Relaxed structures from a DFT study of one W atom on free-standing monolayer GaSe with one Se vacancy in the upper face

They can include metastable forms and reference structures, such as a clean host or a free molecule. Learned potentials proposed many of the starting structures, and made any amorphous part.

A slab (Ga32Se31W, net moment 2 μB), relaxed in r2SCAN+rVV10:
64
Lattice="15.0029 0 0 -7.5014 12.9929 0 0 0 19" pbc="T T F"
Se 11.148 0.052 6.811
Se -7.444 12.99 6.797
Se -1.878 3.45 6.931
Se -3.742 6.524 7.024
Se 0.038 6.498 7.008
Se -1.843 9.721 6.995
Se 5.67 9.74 6.984
Se -3.733 12.99 7.047
Se 7.496 0.027 7.101
Se 1.911 3.199 7.089
Se 5.624 3.262 7.061
Se 9.343 3.261 7.107
Se 7.476 6.534 7.124
Se -5.521 9.721 7.143
Se 1.805 9.687 7.074
Se 3.821 6.504 7.157
Ga 13.133 1.283 7.766
Ga 3.593 10.791 8.07
Ga 7.667 10.806 8.149
Ga 5.598 1.108 8.233
Ga 9.416 1.069 8.246
Ga 0.074 4.356 8.189
Ga 11.207 4.388 8.211
Ga -1.84 7.573 8.202
Ga -0.064 10.852 8.231
Ga 1.834 0.995 8.272
Ga 3.762 4.304 8.269
Ga 7.46 4.355 8.255
Ga 1.887 7.497 8.258
Ga 9.4 7.514 8.271
Ga 5.652 7.676 8.348
Ga -3.61 10.867 8.252
W 5.592 12.029 8.731
Ga 12.797 0.775 10.544
Ga 0.033 4.236 10.605
Ga 11.249 4.311 10.636
Ga -1.818 7.539 10.646
Ga 0.045 10.81 10.648
Ga 9.412 1.045 10.721
Ga 5.57 1.087 10.66
Ga 3.722 4.254 10.701
Ga 7.458 4.365 10.681
Ga 1.918 7.552 10.671
Ga 9.395 7.604 10.682
Ga -3.655 10.806 10.673
Ga 1.589 0.652 10.763
Ga 5.695 7.781 10.814
Ga 4.18 11.075 10.792
Ga 7.305 11.585 10.776
Se 9.293 9.883 11.535
Se 13.143 3.018 11.59
Se 2.062 9.81 11.584
Se 1.807 3.034 11.738
Se 9.359 3.267 11.782
Se 0.033 6.411 11.795
Se -3.703 6.476 11.807
Se 3.784 6.487 11.814
Se -1.79 9.682 11.832
Se -3.755 12.948 11.826
Se -0.03 12.982 11.779
Se 5.619 3.233 11.859
Se 7.534 6.525 11.855
Se 11.117 0.077 12.203
Se 5.804 9.858 12.163
